Relaxed structures from a DFT study of these cases:
- the reaction In* + F* + Ga(NMe2)3(g) → In(NMe2)* + GaF(NMe2)2(g) at a top In atom (originally bonded to 3 O and 3 F) on fluorinated bixbyite In2O3(111), with 3.4 F per nm²
- gaseous InF2(NMe2)
- the reaction In* + 3 F* + Ga(NMe2)3(g) → In vacancy + InF2(NMe2)(g) + GaF(NMe2)2(g) at a top In atom (originally bonded to 3 O and 3 F) on fluorinated bixbyite In2O3(111), with 3.4 F per nm²
- a top In atom (originally bonded to 3 O and 3 F) carrying 1 NMe2 (the surface has 1 F fewer) on fluorinated bixbyite In2O3(111), with 3.4 F per nm²
- the reaction In(NMe2)* + 2 F* → In vacancy + InF2(NMe2)(g) at a top In atom (originally bonded to 3 O and 3 F) on fluorinated bixbyite In2O3(111), with 3.4 F per nm²
- the reaction In* + 3 F* + HNMe2(g) → In vacancy + InF2(NMe2)(g) + HF(g) at a top In atom (originally bonded to 3 O and 3 F) on fluorinated bixbyite In2O3(111), with 3.4 F per nm²
- the reaction In* + F* + HNMe2(g) → In(NMe2)* + HF(g) at a top In atom (originally bonded to 3 O and 3 F) on fluorinated bixbyite In2O3(111), with 3.4 F per nm²
- the reaction In* + 3 F* → In vacancy + InF3(g) at a top In atom (originally bonded to 3 O and 3 F) on fluorinated bixbyite In2O3(111), with 3.4 F per nm²

They can include metastable forms and reference structures, such as a clean host or a free molecule. Learned potentials proposed many of the starting structures, and made any amorphous part.

A slab (2 C, 11 F, 6 H, 48 In, 1 N and 66 O atoms), relaxed in r2SCAN+rVV10 with the first 43 atoms held:
134
Lattice="14.3236 0 0 -7.1618 12.4046 0 0 0 27.5" pbc="T T F"
F 4.151 0.143 6.001
F 12.12 3.526 6
F 5.206 8.733 6
F -0.077 6.39 6.285
F 1.662 9.144 6.285
F -1.592 9.274 6.285
O 3.451 6.006 6.653
O -3.689 6.41 6.653
O 0.23 12.391 6.653
O 8.844 3.03 6.839
O 5.36 3.228 6.839
O 7.274 6.145 6.839
O 10.521 0.148 6.889
O 2.026 3.216 6.889
O 8.93 9.039 6.889
In -1.907 5.341 7.19
In 3.485 8.084 7.189
In -1.586 11.382 7.19
In 3.672 1.929 7.34
In 7.034 1.99 7.258
In 10.812 2.217 7.339
In 9.079 5.097 7.258
In 5.366 5.315 7.258
In 6.993 8.256 7.339
In -0.003 8.269 7.433
In 1.715 5.209 7.535
In -3.512 8.311 7.535
In 1.789 11.287 7.535
In 0.351 2.24 7.654
In -5.401 10.977 7.653
In 5.042 11.591 7.654
O 1.878 0.639 7.798
O 12.827 1.309 7.797
O 6.772 10.455 7.797
O -0.246 4.362 8.107
O 3.502 10.012 8.106
O -3.265 10.432 8.107
O 5.278 0.785 8.201
O 11.001 4.179 8.202
O 5.2 7.438 8.201
O -1.668 7.31 8.318
O 1.661 7.307 8.317
O -0.001 10.191 8.318
O 7.324 2.254 9.324
O 5.455 4.946 9.328
O 8.732 5.228 9.332
O 10.573 1.842 9.544
O 3.474 2.338 9.546
O 7.446 8.223 9.539
O 1.932 4.873 9.704
O -3.912 8.289 9.711
O 1.957 11.649 9.699
O 0.299 2.015 9.846
O -5.559 11.138 9.839
O 5.252 11.65 9.834
In 2.048 0.86 10.171
In 5.445 1.313 10.188
In 12.553 1.333 10.195
In 10.51 4.059 10.213
In 5.569 7.063 10.205
In 6.874 10.189 10.168
In -0.001 4.135 10.312
In -3.6 10.32 10.321
In 3.557 10.333 10.297
In 7.176 4.146 10.359
In 8.772 1.21 10.456
In 3.823 4.22 10.458
In 1.779 6.917 10.467
In 8.896 6.999 10.491
In -2.064 7.399 10.474
In 0.259 10.497 10.47
O -0.305 6.244 10.787
O 1.868 9.019 10.772
O -1.623 9.543 10.8
O -1.922 3.382 10.947
O 5.158 9.031 10.901
O -3.232 12.373 10.864
O 6.879 0.06 11.132
O 10.837 5.943 11.142
O 3.762 6.423 11.122
O 5.612 3.055 11.374
O 8.896 3.333 11.373
O 7.011 6.038 11.378
O 7.121 10.472 12.292
O 1.698 0.885 12.372
O 12.732 0.938 12.36
O 9.147 0.854 12.452
O 0.269 3.923 12.51
O 3.327 4.081 12.454
O 9.044 7.544 12.489
O 3.591 10.654 12.473
O -3.896 10.296 12.576
O 1.482 6.959 12.815
O -1.868 7.638 12.834
O 0.373 10.209 12.815
In 3.656 0.02 12.978
In -0.355 6.026 12.97
In 2.095 9.079 12.956
In -1.767 9.7 12.984
In -1.676 3.046 13.115
In 5.329 9.381 13.055
In 7.372 0.018 13.321
In 3.495 6.046 13.317
In -3.675 6.369 13.339
In 7.185 12.327 13.339
In 10.852 0.178 13.426
In 1.914 2.913 13.437
In 8.988 2.971 13.453
In 5.283 3.195 13.454
In 7.279 6.281 13.457
In 8.708 9.326 13.537
O -2.018 5.053 13.748
O 3.764 8.126 13.748
O -1.721 11.641 13.767
O 7.086 2.129 13.871
O 8.967 5.066 13.868
O 5.46 5.245 13.877
O 3.733 1.869 13.986
O 10.906 2.259 14.001
O 6.848 8.253 13.974
F 0.122 1.936 14.39
F 5.319 11.471 14.357
F 2.192 4.736 14.644
F 1.952 11.923 14.636
F -4.112 8.101 14.694
N -6.072 11.081 14.907
H 2.67 0.149 15.009
H 6.624 9.887 15.615
C -4.943 11.741 15.588
H -4.16 11.033 15.878
C 7.403 10.536 15.999
H -5.291 12.247 16.495
H 6.947 11.347 16.573
H 8.026 9.939 16.675

A slab (2 C, 11 F, 6 H, 48 In, 1 N and 66 O atoms), relaxed in r2SCAN+rVV10 with the first 43 atoms held:
134
Lattice="14.3236 0 0 -7.1618 12.4046 0 0 0 27.5" pbc="T T F"
F 4.151 0.143 6.001
F 12.12 3.526 6
F 5.206 8.733 6
F -0.077 6.39 6.285
F 1.662 9.144 6.285
F -1.592 9.274 6.285
O 3.451 6.006 6.653
O -3.689 6.41 6.653
O 0.23 12.391 6.653
O 8.844 3.03 6.839
O 5.36 3.228 6.839
O 7.274 6.145 6.839
O 10.521 0.148 6.889
O 2.026 3.216 6.889
O 8.93 9.039 6.889
In -1.907 5.341 7.19
In 3.485 8.084 7.189
In -1.586 11.382 7.19
In 3.672 1.929 7.34
In 7.034 1.99 7.258
In 10.812 2.217 7.339
In 9.079 5.097 7.258
In 5.366 5.315 7.258
In 6.993 8.256 7.339
In -0.003 8.269 7.433
In 1.715 5.209 7.535
In -3.512 8.311 7.535
In 1.789 11.287 7.535
In 0.351 2.24 7.654
In -5.401 10.977 7.653
In 5.042 11.591 7.654
O 1.878 0.639 7.798
O 12.827 1.309 7.797
O 6.772 10.455 7.797
O -0.246 4.362 8.107
O 3.502 10.012 8.106
O -3.265 10.432 8.107
O 5.278 0.785 8.201
O 11.001 4.179 8.202
O 5.2 7.438 8.201
O -1.668 7.31 8.318
O 1.661 7.307 8.317
O -0.001 10.191 8.318
O 7.324 2.254 9.323
O 5.455 4.946 9.328
O 8.732 5.228 9.332
O 10.573 1.842 9.544
O 3.474 2.338 9.546
O 7.446 8.224 9.539
O 1.931 4.873 9.704
O -3.912 8.289 9.711
O 1.957 11.648 9.699
O 0.299 2.015 9.846
O -5.56 11.138 9.839
O 5.252 11.65 9.834
In 2.048 0.86 10.171
In 5.445 1.313 10.188
In 12.553 1.333 10.195
In 10.51 4.059 10.213
In 5.568 7.062 10.204
In 6.874 10.189 10.168
In -0.001 4.135 10.312
In -3.6 10.319 10.321
In 3.557 10.333 10.297
In 7.176 4.146 10.359
In 8.772 1.21 10.456
In 3.824 4.22 10.458
In 1.779 6.917 10.468
In 8.896 6.999 10.491
In -2.064 7.399 10.474
In 0.26 10.496 10.469
O -0.305 6.244 10.786
O 1.869 9.019 10.773
O -1.623 9.543 10.8
O -1.922 3.382 10.947
O 5.157 9.03 10.901
O -3.232 12.373 10.865
O 6.879 0.06 11.132
O 10.836 5.943 11.142
O 3.762 6.422 11.122
O 5.612 3.055 11.373
O 8.895 3.332 11.373
O 7.011 6.038 11.377
O 7.12 10.472 12.294
O 1.698 0.885 12.372
O 12.733 0.939 12.359
O 9.148 0.853 12.452
O 0.269 3.923 12.511
O 3.326 4.079 12.453
O 9.043 7.544 12.489
O 3.593 10.653 12.475
O -3.896 10.295 12.575
O 1.481 6.958 12.816
O -1.869 7.638 12.834
O 0.373 10.209 12.816
In 3.655 0.019 12.979
In -0.356 6.026 12.97
In 2.095 9.078 12.956
In -1.767 9.7 12.983
In -1.676 3.046 13.115
In 5.329 9.378 13.053
In 7.373 0.018 13.321
In 3.494 6.044 13.318
In -3.675 6.369 13.339
In 7.185 12.328 13.34
In 10.853 0.179 13.427
In 1.914 2.912 13.437
In 8.987 2.97 13.453
In 5.282 3.194 13.454
In 7.279 6.279 13.457
In 8.707 9.326 13.537
O -2.019 5.053 13.747
O 3.763 8.124 13.748
O -1.721 11.641 13.766
O 7.086 2.129 13.87
O 8.967 5.066 13.867
O 5.459 5.244 13.877
O 3.732 1.869 13.987
O 10.905 2.259 14
O 6.847 8.252 13.974
F 0.124 1.936 14.391
F 5.319 11.481 14.361
F 2.195 4.737 14.644
F 1.951 11.923 14.635
F -4.112 8.101 14.695
N -6.07 11.079 14.906
H 2.676 0.144 15.012
H 6.618 9.897 15.615
C -4.934 11.731 15.586
H -4.151 11.018 15.864
C 7.404 10.536 15.999
H -5.275 12.229 16.5
H 6.957 11.349 16.578
H 8.024 9.931 16.671

A slab (2 C, 11 F, 6 H, 48 In, 1 N and 66 O atoms), relaxed in r2SCAN+rVV10 with the first 43 atoms held:
134
Lattice="14.3236 0 0 -7.1618 12.4046 0 0 0 27.5" pbc="T T F"
F 4.151 0.143 6.001
F 12.12 3.526 6
F 5.206 8.733 6
F -0.077 6.39 6.285
F 1.662 9.144 6.285
F -1.592 9.274 6.285
O 3.451 6.006 6.653
O -3.689 6.41 6.653
O 0.23 12.391 6.653
O 8.844 3.03 6.839
O 5.36 3.228 6.839
O 7.274 6.145 6.839
O 10.521 0.148 6.889
O 2.026 3.216 6.889
O 8.93 9.039 6.889
In -1.907 5.341 7.19
In 3.485 8.084 7.189
In -1.586 11.382 7.19
In 3.672 1.929 7.34
In 7.034 1.99 7.258
In 10.812 2.217 7.339
In 9.079 5.097 7.258
In 5.366 5.315 7.258
In 6.993 8.256 7.339
In -0.003 8.269 7.433
In 1.715 5.209 7.535
In -3.512 8.311 7.535
In 1.789 11.287 7.535
In 0.351 2.24 7.654
In -5.401 10.977 7.653
In 5.042 11.591 7.654
O 1.878 0.639 7.798
O 12.827 1.309 7.797
O 6.772 10.455 7.797
O -0.246 4.362 8.107
O 3.502 10.012 8.106
O -3.265 10.432 8.107
O 5.278 0.785 8.201
O 11.001 4.179 8.202
O 5.2 7.438 8.201
O -1.668 7.31 8.318
O 1.661 7.307 8.317
O -0.001 10.191 8.318
O 7.313 2.246 9.319
O 5.478 4.96 9.318
O 8.737 5.22 9.328
O 10.561 1.849 9.538
O 3.471 2.34 9.547
O 7.451 8.238 9.543
O 1.927 4.864 9.716
O -3.908 8.289 9.704
O 1.962 11.644 9.698
O 0.289 2.015 9.841
O -5.561 11.145 9.839
O 5.255 11.643 9.825
In 2.038 0.868 10.183
In 5.408 1.288 10.209
In 12.532 1.337 10.186
In 10.529 4.043 10.224
In 5.585 7.09 10.208
In 6.884 10.209 10.185
In -0.015 4.121 10.324
In -3.581 10.334 10.309
In 3.567 10.325 10.298
In 8.751 1.204 10.44
In 7.184 4.142 10.353
In 3.849 4.239 10.408
In 1.776 6.915 10.467
In 8.904 6.988 10.463
In -2.059 7.393 10.469
In 0.265 10.487 10.466
O -0.302 6.222 10.798
O 1.873 9.016 10.771
O -1.611 9.525 10.787
O 5.2 9.057 10.949
O -3.292 12.386 10.945
O -1.909 3.372 10.999
O 6.844 0.031 11.115
O 10.853 5.931 11.129
O 3.768 6.461 11.095
O 5.632 3.046 11.357
O 8.895 3.332 11.367
O 7.005 6.039 11.376
O 12.599 0.887 12.298
O 7.177 10.535 12.344
O 9.07 0.831 12.433
O 1.614 1.001 12.376
O 3.436 4.15 12.413
O 9.045 7.488 12.464
O -3.883 10.21 12.502
O 3.566 10.644 12.464
O 0.292 3.886 12.569
O 1.492 6.958 12.815
O -1.864 7.614 12.831
O 0.358 10.2 12.821
In -0.35 6.013 12.977
In 2.093 9.079 12.956
In -1.772 9.68 12.974
In 5.357 9.421 13.112
In -3.67 12.342 13.107
In -1.669 2.979 13.226
In 7.305 0.005 13.311
In 14.263 0.016 13.323
In 2.034 2.986 13.302
In 3.557 6.095 13.303
In 10.663 6.334 13.321
In 10.786 0.157 13.372
In 8.944 2.969 13.442
In 5.312 3.204 13.434
In 8.748 9.31 13.44
In 7.311 6.307 13.454
O -2.002 5.03 13.769
O 3.786 8.151 13.756
O -1.789 11.614 13.763
O 3.746 1.868 13.927
O 7.065 2.115 13.89
O 8.975 5.062 13.876
O 5.506 5.265 13.883
O 10.819 2.236 13.973
O 6.93 8.318 14.003
F 5.361 11.308 14.329
F -5.465 11.404 14.373
F 2.302 4.782 14.607
F -4.122 8.153 14.635
F 1.933 11.909 14.622
N -0.472 1.615 14.824
H 1.669 1.747 15.095
H 11.916 1.014 15.527
C 0.725 2.118 15.527
H 0.745 3.211 15.629
C 12.894 1.286 15.907
H 13.272 0.467 16.526
H 0.788 1.715 16.543
H 12.74 2.166 16.541

A molecule (2 C, 2 F, 6 H, 1 In and 1 N atoms), relaxed in r2SCAN+rVV10:
12
pbc="F F F"
In -0.803 1.701 0.41
F -1.836 2.752 -0.856
F -0.755 2.518 2.172
N -0.183 -0.17 0.053
C -0.063 -0.646 -1.314
C 0.756 -0.808 0.959
H -0.775 -0.139 -1.966
H -0.286 -1.72 -1.344
H 0.945 -0.507 -1.728
H 0.642 -0.422 1.973
H 1.803 -0.674 0.654
H 0.557 -1.886 0.986

A molecule (4 C, 4 F, 12 H, 2 In and 2 N atoms), relaxed in r2SCAN+rVV10:
24
pbc="F F F"
In -1.199 -0.855 -0.567
F -2.786 -1.104 0.545
F -1.068 -1.642 -2.35
N 0.615 -1.259 0.599
C 1.585 -2.111 -0.116
C 0.336 -1.797 1.945
H 1.785 -1.708 -1.109
H 1.197 -3.128 -0.228
H 2.531 -2.163 0.432
H -0.379 -1.162 2.467
H 1.254 -1.845 2.539
H -0.081 -2.806 1.878
In 1.173 0.862 0.609
F 0.965 1.617 2.399
F 2.794 1.155 -0.44
N -0.617 1.259 -0.596
C -0.306 1.762 -1.948
C -1.591 2.139 0.079
H 0.119 2.769 -1.897
H -1.21 1.802 -2.563
H 0.416 1.109 -2.439
H -2.523 2.192 -0.492
H -1.192 3.153 0.177
H -1.819 1.76 1.075
